Relaxed structures from a DFT study of gaseous FeCl(CO)3; name: tricarbonylchloroiron

They can include metastable forms and fragments. An ion may have rearranged or come apart. Learned potentials proposed many of the starting structures.

The neutral form of FeCl(CO)3 (3 C, 1 Cl, 1 Fe and 3 O atoms, doublet), relaxed in ωB97X-D3(BJ):
8
pbc="F F F"
Fe -0.104 0.03 -0.195
Cl -1.14 0.342 -2.142
C 1.108 -1.029 -1.148
O 1.816 -1.661 -1.758
C -1.429 1.123 0.548
O -2.245 1.785 0.957
C 0.732 -0.217 1.371
O 1.262 -0.372 2.366

The cation of FeCl(CO)3 (3 C, 1 Cl, 1 Fe and 3 O atoms, charge +1, quintet), relaxed in ωB97X-D3(BJ):
8
pbc="F F F"
Fe -0.277 -0.035 -0.37
Cl -1.841 -1.239 -1.109
C 1.588 -0.377 -1.419
O 2.486 -0.647 -2.02
C -0.975 1.91 0.285
O -1.452 2.867 0.599
C 0.167 -0.961 1.539
O 0.304 -1.519 2.495

The anion of FeCl(CO)3 (3 C, 1 Cl, 1 Fe and 3 O atoms, charge -1, triplet), relaxed in ωB97X-D3(BJ):
8
pbc="F F F"
Fe -0.003 -0.539 0.29
Cl -0.013 -2.532 1.354
C -0.984 0.844 0.969
O -1.592 1.741 1.362
C 1.581 0.344 0.072
O 2.56 0.932 -0.087
C -0.592 -0.447 -1.436
O -0.957 -0.343 -2.525
